Relaxed structures from a DFT study of these cases:
- Ge on Zr's site in ZrSi2 (Cmcm)
- Ge on Si's site in ZrSi2 (Cmcm)

They can include metastable forms and reference structures, such as a clean host or a free molecule. Learned potentials proposed many of the starting structures, and made any amorphous part.

A periodic cell (GeSi144Zr71), relaxed in r2SCAN:
216
Lattice="-11.0661 0 10.9963 -11.0661 0 -10.9963 0 -14.8708 10.9963" pbc="T T T"
Si -12.897 -0.753 -8.259
Si -9.222 -0.765 -8.242
Si -9.222 -3.716 -6.415
Zr -11.065 -1.577 -6.414
Si -11.063 -8.201 -4.585
Zr -12.909 -5.858 -4.583
Zr -9.223 -5.862 -4.584
Si -11.066 -3.723 -4.584
Si -16.599 -0.769 -4.584
Si -12.911 -0.769 -4.584
Si -9.222 -0.765 -4.587
Si -5.546 -0.753 -4.57
Si -11.064 -6.662 -2.752
Si -9.222 -3.716 -2.752
Si -16.599 -3.713 -2.75
Si -12.91 -3.713 -2.75
Si -5.54 -3.721 -2.747
Zr -14.755 -1.576 -2.75
Zr -11.067 -1.577 -2.749
Zr -7.391 -1.591 -2.745
Zr -11.066 -13.297 -0.916
Si -9.226 -11.156 -0.916
Si -12.837 -11.09 -0.916
Si -14.755 -8.189 -0.916
Si -11.059 -8.197 -0.916
Si -7.378 -8.203 -0.916
Zr -16.599 -5.858 -0.916
Zr -12.91 -5.858 -0.916
Zr -9.223 -5.866 -0.916
Zr -5.534 -5.868 -0.916
Si -14.755 -3.721 -0.916
Si -11.066 -3.723 -0.916
Si -7.386 -3.733 -0.916
Si -20.287 -0.774 -0.916
Si -16.599 -0.767 -0.916
Si -12.91 -0.767 -0.916
Si -9.222 -0.774 -0.916
Si -5.524 -0.787 -0.916
Si -1.853 -0.787 -0.916
Si -11.06 -11.15 0.923
Si -7.377 -11.149 0.916
Zr -12.906 -8.989 0.923
Zr -9.219 -9.008 0.919
Si -14.755 -6.656 0.919
Si -11.064 -6.662 0.919
Si -7.379 -6.667 0.916
Si -20.287 -3.716 0.919
Si -16.599 -3.713 0.917
Si -12.91 -3.713 0.917
Si -9.222 -3.716 0.919
Si -5.54 -3.721 0.914
Zr -18.443 -1.577 0.916
Zr -14.755 -1.576 0.917
Zr -11.067 -1.577 0.916
Zr -7.391 -1.591 0.912
Zr -3.689 -1.599 0.932
Si -14.755 -11.073 1.003
Zr -11.077 -13.304 2.74
Zr -7.379 -13.297 2.745
Si -7.378 -8.202 2.748
Si -3.689 -8.201 2.748
Zr -5.535 -5.864 2.749
Zr -1.842 -5.864 2.749
Si -7.379 -3.725 2.75
Si -3.689 -3.726 2.742
Si -5.546 -0.753 2.737
Zr -14.755 -13.29 2.753
Si -12.9 -11.153 2.76
Si -9.222 -11.16 2.75
Si -18.447 -8.201 2.752
Si -14.755 -8.196 2.754
Si -11.063 -8.201 2.752
Zr -20.287 -5.862 2.751
Zr -16.6 -5.858 2.751
Zr -12.909 -5.858 2.751
Zr -9.223 -5.862 2.751
Si -18.443 -3.723 2.751
Si -14.755 -3.72 2.754
Si -11.066 -3.723 2.751
Si -16.599 -0.769 2.751
Si -12.911 -0.769 2.751
Si -9.222 -0.765 2.754
Si -12.907 -14.111 4.58
Si -9.222 -14.088 4.582
Si -11.063 -11.15 4.584
Si -7.38 -11.15 4.58
Si -14.755 -11.141 4.585
Si -3.689 -11.141 4.579
Zr -16.601 -9.006 4.587
Zr -12.908 -9.006 4.587
Zr -9.222 -9.011 4.582
Zr -5.535 -9.006 4.576
Si -18.444 -6.666 4.583
Si -14.755 -6.661 4.585
Si -11.065 -6.666 4.583
Si -7.378 -6.666 4.58
Si -3.689 -6.661 4.579
Si -16.598 -3.713 4.585
Si -12.912 -3.713 4.585
Si -9.222 -3.716 4.582
Si -5.532 -3.713 4.579
Si -1.846 -3.713 4.579
Zr -18.444 -1.577 4.581
Zr -14.755 -1.572 4.589
Zr -11.065 -1.577 4.581
Zr -7.378 -1.577 4.582
Zr -3.689 -1.572 4.575
Zr -18.445 -13.297 6.419
Zr -14.755 -13.296 6.409
Zr -11.065 -13.297 6.419
Zr -7.367 -13.304 6.424
Zr -3.689 -13.29 6.41
Si -16.6 -11.157 6.416
Si -12.909 -11.157 6.416
Si -9.222 -11.16 6.413
Si -5.543 -11.153 6.404
Si -18.444 -8.202 6.415
Si -14.755 -8.201 6.416
Si -11.065 -8.202 6.415
Si -7.381 -8.201 6.411
Si -3.689 -8.196 6.41
Zr -16.601 -5.864 6.414
Zr -12.908 -5.864 6.414
Zr -9.221 -5.862 6.413
Zr -5.534 -5.858 6.413
Si -18.445 -3.725 6.414
Si -14.755 -3.726 6.422
Si -11.064 -3.725 6.414
Si -7.377 -3.723 6.413
Si -3.689 -3.72 6.41
Si -12.897 -0.753 6.427
Si -9.222 -0.765 6.41
Si -16.598 -14.104 8.246
Si -12.911 -14.104 8.246
Si -9.214 -14.11 8.248
Si -18.443 -11.149 8.248
Si -14.755 -11.149 8.247
Si -11.066 -11.149 8.248
Si -7.384 -11.15 8.24
Si -3.689 -11.073 8.161
Zr -20.286 -9.008 8.245
Zr -16.599 -9.01 8.248
Zr -12.91 -9.01 8.248
Zr -9.224 -9.008 8.245
Zr -5.538 -8.989 8.24
Zr -1.839 -8.989 8.24
Si -18.445 -6.667 8.247
Si -14.755 -6.666 8.248
Si -11.065 -6.667 8.247
Si -7.379 -6.662 8.245
Si -3.689 -6.656 8.245
Si -12.903 -3.721 8.249
Si -9.221 -3.716 8.245
Zr -14.755 -1.599 8.231
Zr -7.377 -1.577 8.247
Si -5.458 -14.121 8.293
Zr -11.052 -1.591 8.251
Zr -18.449 -13.297 10.08
Zr -14.755 -13.297 10.08
Zr -11.061 -13.297 10.08
Zr -7.377 -13.297 10.08
Ge -3.689 -12.791 10.08
Si -16.6 -11.158 10.08
Si -12.909 -11.158 10.08
Si -9.217 -11.156 10.08
Si -5.606 -11.09 10.08
Si -14.755 -8.202 10.08
Si -11.065 -8.203 10.08
Si -7.384 -8.197 10.08
Zr -12.909 -5.868 10.08
Zr -9.22 -5.866 10.08
Si -14.755 -3.732 10.08
Si -11.058 -3.733 10.08
Si -7.377 -3.723 10.08
Si -20.295 -14.11 11.912
Si -16.598 -14.104 11.914
Si -12.911 -14.104 11.914
Si -9.214 -14.11 11.912
Si -5.458 -14.121 11.867
Si -1.92 -14.121 11.867
Si -14.755 -11.149 11.913
Si -11.066 -11.149 11.912
Si -7.384 -11.15 11.92
Zr -16.599 -9.01 11.912
Zr -12.91 -9.01 11.912
Zr -9.224 -9.008 11.915
Zr -5.538 -8.989 11.92
Si -14.755 -6.666 11.912
Si -11.065 -6.667 11.912
Si -7.379 -6.662 11.915
Si -12.903 -3.721 11.911
Zr -11.052 -1.591 11.909
Zr -11.065 -13.297 13.741
Zr -7.367 -13.304 13.736
Si -16.6 -11.157 13.744
Si -12.909 -11.157 13.744
Si -9.222 -11.16 13.746
Si -11.065 -8.202 13.745
Si -11.064 -3.725 13.746
Zr -14.755 -13.296 13.751
Si -5.543 -11.153 13.756
Si -16.603 -14.111 15.58
Si -12.907 -14.111 15.58
Si -9.222 -14.088 15.578
Si -5.537 -14.111 15.576
Si -11.063 -11.15 15.576
Si -7.38 -11.15 15.58
Zr -12.908 -9.006 15.573
Zr -9.222 -9.011 15.578
Si -11.065 -6.666 15.577
Zr -11.077 -13.304 17.42
Si -12.9 -11.153 17.4
Si -9.222 -11.16 17.41
Si -9.229 -14.11 19.244
Si -11.06 -11.15 19.237
Si -12.986 -14.121 19.29

A periodic cell (GeSi143Zr72), relaxed in r2SCAN:
216
Lattice="-11.0661 0 10.9963 -11.0661 0 -10.9963 0 -14.8708 10.9963" pbc="T T T"
Si -12.91 -0.769 -8.246
Si -9.22 -0.768 -8.245
Si -12.91 -3.714 -6.414
Si -9.222 -3.714 -6.414
Zr -11.066 -1.575 -6.414
Si -11.066 -8.203 -4.582
Zr -12.91 -5.86 -4.582
Zr -9.222 -5.861 -4.582
Si -11.066 -3.722 -4.582
Si -16.599 -0.767 -4.582
Si -12.91 -0.768 -4.582
Si -9.222 -0.767 -4.582
Si -5.534 -0.767 -4.582
Si -11.062 -11.145 -2.749
Si -11.066 -6.668 -2.749
Si -16.599 -3.714 -2.749
Si -12.91 -3.714 -2.749
Si -9.222 -3.714 -2.749
Si -5.535 -3.716 -2.749
Zr -14.755 -1.575 -2.749
Zr -11.066 -1.575 -2.749
Zr -7.378 -1.575 -2.749
Zr -11.053 -13.287 -0.903
Si -12.91 -11.153 -0.912
Si -9.219 -11.155 -0.914
Si -14.755 -8.203 -0.916
Si -11.066 -8.203 -0.916
Si -7.377 -8.203 -0.916
Zr -16.599 -5.861 -0.916
Zr -12.91 -5.86 -0.917
Zr -9.222 -5.861 -0.916
Zr -5.534 -5.862 -0.916
Si -14.755 -3.722 -0.917
Si -11.066 -3.722 -0.917
Si -7.378 -3.723 -0.917
Si -20.287 -0.767 -0.916
Si -16.599 -0.767 -0.916
Si -12.91 -0.768 -0.917
Si -9.222 -0.767 -0.916
Si -5.534 -0.767 -0.916
Si -1.844 -0.806 -0.904
Si -14.757 -11.146 0.919
Si -11.064 -11.146 0.919
Si -7.377 -11.148 0.917
Zr -12.91 -9.009 0.917
Zr -9.221 -9.008 0.917
Si -14.755 -6.667 0.916
Si -11.066 -6.667 0.916
Si -7.377 -6.667 0.916
Si -20.287 -3.715 0.917
Si -16.599 -3.714 0.916
Si -12.91 -3.714 0.916
Si -9.222 -3.714 0.916
Si -5.534 -3.715 0.917
Si -1.844 -3.715 0.917
Zr -18.443 -1.576 0.916
Zr -14.755 -1.575 0.916
Zr -11.066 -1.575 0.916
Zr -7.378 -1.576 0.916
Zr -3.692 -1.577 0.92
Zr -14.755 -13.296 2.748
Zr -11.066 -13.296 2.748
Zr -7.377 -13.295 2.749
Si -12.91 -11.157 2.75
Si -9.222 -11.156 2.75
Si -18.443 -8.203 2.749
Si -14.755 -8.203 2.749
Si -11.066 -8.203 2.749
Si -7.377 -8.203 2.749
Si -3.689 -8.203 2.749
Zr -20.288 -5.861 2.749
Zr -16.599 -5.861 2.749
Zr -12.91 -5.861 2.749
Zr -9.222 -5.861 2.749
Zr -5.533 -5.861 2.749
Zr -1.844 -5.861 2.749
Si -18.443 -3.723 2.749
Si -14.755 -3.723 2.748
Si -11.066 -3.723 2.748
Si -7.377 -3.723 2.749
Si -16.601 -0.768 2.747
Si -12.91 -0.769 2.748
Si -9.22 -0.768 2.747
Si -3.689 -3.723 2.75
Si -5.534 -0.768 2.751
Si -12.91 -14.104 4.582
Si -9.222 -14.102 4.582
Si -18.443 -11.148 4.581
Si -14.755 -11.149 4.582
Si -11.066 -11.149 4.582
Si -7.378 -11.148 4.581
Si -3.691 -11.146 4.579
Zr -16.599 -9.01 4.582
Zr -12.91 -9.01 4.582
Zr -9.222 -9.01 4.582
Zr -5.534 -9.008 4.581
Si -18.443 -6.667 4.582
Si -14.755 -6.668 4.582
Si -11.066 -6.668 4.582
Si -7.377 -6.667 4.582
Si -3.689 -6.667 4.582
Si -16.6 -3.715 4.582
Si -12.91 -3.715 4.581
Si -9.221 -3.715 4.582
Si -5.533 -3.714 4.582
Zr -18.444 -1.576 4.582
Zr -14.758 -1.577 4.578
Zr -11.062 -1.577 4.578
Zr -7.377 -1.576 4.582
Zr -3.689 -1.575 4.582
Zr -18.443 -13.295 6.414
Zr -14.755 -13.296 6.414
Zr -11.066 -13.296 6.414
Zr -7.378 -13.295 6.414
Zr -3.702 -13.287 6.401
Si -16.598 -11.157 6.415
Si -12.91 -11.157 6.415
Si -9.222 -11.157 6.415
Si -5.536 -11.155 6.412
Si -18.443 -8.203 6.414
Si -14.755 -8.203 6.415
Si -11.066 -8.203 6.415
Si -7.378 -8.203 6.414
Si -3.689 -8.203 6.414
Zr -16.6 -5.862 6.414
Zr -12.91 -5.861 6.414
Zr -9.221 -5.862 6.414
Zr -5.533 -5.861 6.415
Si -18.444 -3.723 6.415
Si -14.757 -3.725 6.414
Si -11.064 -3.725 6.414
Si -7.377 -3.723 6.415
Si -3.689 -3.722 6.415
Si -12.91 -0.806 6.402
Si -9.221 -0.767 6.415
Si -16.599 -14.103 8.247
Si -12.91 -14.103 8.247
Si -9.222 -14.103 8.247
Si -5.534 -14.101 8.247
Si -18.442 -11.148 8.247
Si -14.754 -11.149 8.247
Si -11.066 -11.149 8.247
Si -7.378 -11.148 8.247
Si -3.693 -11.145 8.247
Zr -20.287 -9.009 8.247
Zr -16.599 -9.01 8.247
Zr -12.91 -9.01 8.247
Zr -9.222 -9.01 8.247
Zr -5.534 -9.009 8.247
Zr -1.844 -9.01 8.247
Si -18.444 -6.668 8.247
Si -14.755 -6.668 8.247
Si -11.066 -6.668 8.247
Si -7.377 -6.668 8.247
Si -3.689 -6.668 8.247
Si -12.91 -3.717 8.247
Si -9.22 -3.716 8.247
Zr -14.76 -1.586 8.247
Zr -11.06 -1.586 8.247
Zr -7.377 -1.575 8.247
Zr -18.443 -13.295 10.08
Zr -14.755 -13.296 10.08
Zr -11.066 -13.296 10.08
Zr -7.378 -13.295 10.08
Zr -3.702 -13.287 10.093
Si -16.598 -11.157 10.08
Si -12.91 -11.157 10.08
Si -9.222 -11.157 10.08
Si -5.536 -11.155 10.082
Si -14.755 -8.203 10.08
Si -11.066 -8.203 10.08
Si -7.378 -8.203 10.08
Zr -12.91 -5.861 10.08
Zr -9.221 -5.862 10.08
Si -14.757 -3.725 10.081
Si -11.064 -3.725 10.081
Si -7.377 -3.723 10.08
Si -20.284 -14.105 11.916
Si -16.599 -14.102 11.912
Si -12.91 -14.104 11.913
Si -9.222 -14.102 11.912
Si -5.537 -14.105 11.916
Si -1.844 -14.111 11.908
Si -14.755 -11.149 11.913
Si -11.066 -11.149 11.913
Si -7.378 -11.148 11.913
Zr -16.599 -9.01 11.912
Zr -12.91 -9.01 11.912
Zr -9.222 -9.01 11.912
Zr -5.534 -9.008 11.914
Si -14.755 -6.668 11.913
Si -11.066 -6.668 11.913
Si -7.377 -6.667 11.913
Zr -11.062 -1.577 11.916
Zr -14.755 -13.296 13.746
Zr -11.066 -13.296 13.746
Zr -7.377 -13.295 13.745
Si -16.599 -11.156 13.745
Si -12.91 -11.157 13.745
Si -9.222 -11.156 13.745
Si -5.533 -11.156 13.746
Si -11.066 -8.203 13.745
Si -11.066 -3.723 13.747
Si -16.603 -14.105 15.575
Si -12.91 -14.111 15.583
Si -9.218 -14.105 15.575
Si -5.533 -14.102 15.578
Si -11.064 -11.146 15.575
Zr -12.91 -9.009 15.577
Zr -9.221 -9.008 15.577
Si -11.066 -6.667 15.578
Zr -11.053 -13.287 17.398
Si -12.91 -11.153 17.407
Si -9.219 -11.155 17.408
Ge -12.91 -14.057 19.244
Si -9.221 -14.101 19.244

A periodic cell (GeSi143Zr72), relaxed in r2SCAN:
216
Lattice="-11.0661 0 10.9963 -11.0661 0 -10.9963 0 -14.8708 10.9963" pbc="T T T"
Si -12.91 -0.769 -8.247
Si -9.221 -0.77 -8.247
Si -12.91 -3.713 -6.415
Si -9.222 -3.713 -6.414
Zr -11.066 -1.575 -6.414
Si -11.065 -8.201 -4.583
Zr -12.91 -5.859 -4.582
Zr -9.222 -5.86 -4.582
Si -11.066 -3.722 -4.582
Si -16.599 -0.769 -4.582
Si -12.91 -0.768 -4.582
Si -9.222 -0.769 -4.582
Si -5.534 -0.77 -4.582
Si -11.066 -6.666 -2.75
Si -16.599 -3.714 -2.749
Si -12.91 -3.713 -2.749
Si -9.222 -3.714 -2.749
Si -5.533 -3.714 -2.749
Zr -14.755 -1.575 -2.749
Zr -11.066 -1.575 -2.749
Zr -7.378 -1.576 -2.749
Zr -11.054 -13.305 -0.916
Si -14.754 -8.199 -0.916
Si -11.067 -8.199 -0.916
Si -7.376 -8.202 -0.916
Zr -16.599 -5.86 -0.916
Zr -12.91 -5.86 -0.916
Zr -9.222 -5.86 -0.916
Zr -5.533 -5.86 -0.916
Si -14.754 -3.722 -0.916
Si -11.066 -3.722 -0.916
Si -7.377 -3.722 -0.916
Si -20.286 -0.77 -0.916
Si -16.599 -0.768 -0.916
Si -12.91 -0.768 -0.916
Si -9.222 -0.768 -0.916
Si -5.535 -0.77 -0.916
Si -1.844 -0.769 -0.916
Si -11.037 -11.149 0.944
Si -7.375 -11.149 0.916
Zr -12.91 -9.002 0.927
Zr -9.22 -9.009 0.917
Si -14.755 -6.666 0.918
Si -11.066 -6.666 0.918
Si -7.377 -6.667 0.917
Si -20.288 -3.714 0.916
Si -16.599 -3.714 0.916
Si -12.91 -3.713 0.917
Si -9.222 -3.714 0.916
Si -5.533 -3.714 0.916
Si -1.844 -3.713 0.916
Zr -18.443 -1.576 0.917
Zr -14.755 -1.575 0.916
Zr -11.066 -1.575 0.916
Zr -7.378 -1.576 0.917
Zr -3.689 -1.576 0.916
Zr -7.376 -13.296 2.75
Si -12.91 -11.157 2.749
Si -18.444 -8.202 2.749
Si -7.377 -8.202 2.749
Si -3.688 -8.202 2.749
Zr -20.288 -5.86 2.749
Zr -16.599 -5.86 2.749
Zr -12.91 -5.859 2.75
Zr -9.222 -5.86 2.749
Zr -5.533 -5.86 2.749
Zr -1.844 -5.86 2.749
Si -18.444 -3.722 2.749
Si -14.755 -3.722 2.749
Si -11.066 -3.722 2.749
Si -7.377 -3.722 2.749
Si -3.689 -3.722 2.749
Si -16.599 -0.769 2.749
Si -12.91 -0.768 2.749
Si -9.222 -0.769 2.749
Si -5.534 -0.77 2.75
Zr -14.756 -13.297 2.751
Zr -11.065 -13.297 2.751
Si -9.216 -11.157 2.754
Si -14.756 -8.201 2.751
Si -11.065 -8.201 2.751
Si -12.91 -14.104 4.582
Si -9.221 -14.104 4.582
Si -18.443 -11.149 4.582
Si -14.755 -11.149 4.584
Si -11.066 -11.149 4.584
Si -7.377 -11.149 4.582
Si -3.688 -11.149 4.579
Zr -16.6 -9.01 4.583
Zr -12.91 -9.01 4.583
Zr -9.221 -9.01 4.583
Zr -5.534 -9.01 4.58
Si -18.443 -6.667 4.582
Si -14.755 -6.666 4.583
Si -11.066 -6.666 4.583
Si -7.377 -6.667 4.582
Si -3.689 -6.666 4.581
Si -16.599 -3.713 4.582
Si -12.91 -3.713 4.582
Si -9.222 -3.713 4.582
Si -5.533 -3.713 4.582
Zr -18.443 -1.576 4.582
Zr -14.755 -1.575 4.582
Zr -11.066 -1.575 4.582
Zr -7.377 -1.576 4.582
Zr -3.689 -1.575 4.582
Zr -18.442 -13.296 6.414
Zr -14.755 -13.296 6.415
Zr -11.066 -13.296 6.415
Zr -7.379 -13.296 6.414
Zr -3.69 -13.297 6.413
Si -16.598 -11.157 6.415
Si -12.91 -11.157 6.415
Si -9.222 -11.157 6.415
Si -5.538 -11.157 6.409
Si -18.443 -8.202 6.414
Si -14.755 -8.202 6.415
Si -11.066 -8.202 6.415
Si -7.378 -8.202 6.414
Si -3.69 -8.201 6.413
Zr -16.599 -5.86 6.415
Zr -12.91 -5.86 6.415
Zr -9.222 -5.86 6.415
Zr -5.533 -5.86 6.414
Si -18.443 -3.722 6.414
Si -14.755 -3.722 6.415
Si -11.066 -3.722 6.415
Si -7.378 -3.722 6.414
Si -3.689 -3.722 6.414
Si -12.91 -0.769 6.415
Si -9.221 -0.77 6.414
Si -16.599 -14.104 8.247
Si -12.91 -14.103 8.247
Si -9.222 -14.104 8.247
Si -5.536 -14.106 8.246
Si -22.103 -11.149 8.219
Si -18.441 -11.149 8.247
Si -14.754 -11.149 8.248
Si -11.067 -11.149 8.248
Si -7.38 -11.149 8.247
Si -3.718 -11.149 8.219
Zr -20.286 -9.009 8.247
Zr -16.599 -9.01 8.247
Zr -12.91 -9.01 8.247
Zr -9.222 -9.01 8.247
Zr -5.535 -9.009 8.247
Zr -1.844 -9.002 8.236
Si -18.443 -6.667 8.247
Si -14.755 -6.667 8.247
Si -11.066 -6.667 8.247
Si -7.377 -6.667 8.247
Si -3.689 -6.666 8.246
Si -12.91 -3.713 8.247
Si -9.221 -3.714 8.247
Zr -14.756 -1.576 8.247
Zr -11.065 -1.576 8.247
Zr -7.377 -1.576 8.247
Zr -18.442 -13.296 10.08
Zr -14.754 -13.296 10.08
Zr -11.066 -13.296 10.08
Zr -7.379 -13.296 10.08
Zr -3.7 -13.305 10.08
Si -20.288 -11.158 10.08
Si -16.598 -11.157 10.08
Si -12.91 -11.157 10.08
Si -9.223 -11.157 10.08
Si -5.532 -11.158 10.08
Ge -1.844 -11.159 10.08
Si -14.755 -8.203 10.08
Si -11.066 -8.203 10.08
Si -7.379 -8.202 10.08
Zr -12.91 -5.86 10.08
Zr -9.222 -5.86 10.08
Si -14.755 -3.722 10.08
Si -11.066 -3.722 10.08
Si -7.377 -3.722 10.08
Si -20.285 -14.106 11.914
Si -16.599 -14.104 11.913
Si -12.91 -14.103 11.913
Si -9.222 -14.104 11.913
Si -5.536 -14.106 11.914
Si -1.844 -14.106 11.913
Si -14.754 -11.149 11.912
Si -11.067 -11.149 11.912
Si -7.38 -11.149 11.912
Si -3.718 -11.149 11.941
Zr -16.599 -9.01 11.913
Zr -12.91 -9.01 11.912
Zr -9.222 -9.01 11.913
Zr -5.535 -9.009 11.913
Si -14.755 -6.667 11.912
Si -11.066 -6.667 11.912
Si -7.377 -6.667 11.913
Zr -11.065 -1.576 11.913
Zr -14.755 -13.296 13.745
Zr -11.066 -13.296 13.745
Zr -7.379 -13.296 13.746
Si -16.598 -11.157 13.745
Si -12.91 -11.157 13.745
Si -9.222 -11.157 13.745
Si -11.066 -8.202 13.745
Si -11.066 -3.722 13.745
Si -5.538 -11.157 13.751
Si -16.6 -14.104 15.578
Si -12.91 -14.104 15.578
Si -9.221 -14.104 15.578
Si -5.534 -14.104 15.578
Si -11.066 -11.149 15.576
Zr -12.91 -9.01 15.577
Zr -9.221 -9.01 15.577
Si -11.066 -6.666 15.577
Zr -11.065 -13.297 17.409
Si -12.91 -11.157 17.411
Si -9.216 -11.157 17.406
Si -12.91 -14.106 19.244
Si -9.219 -14.106 19.243
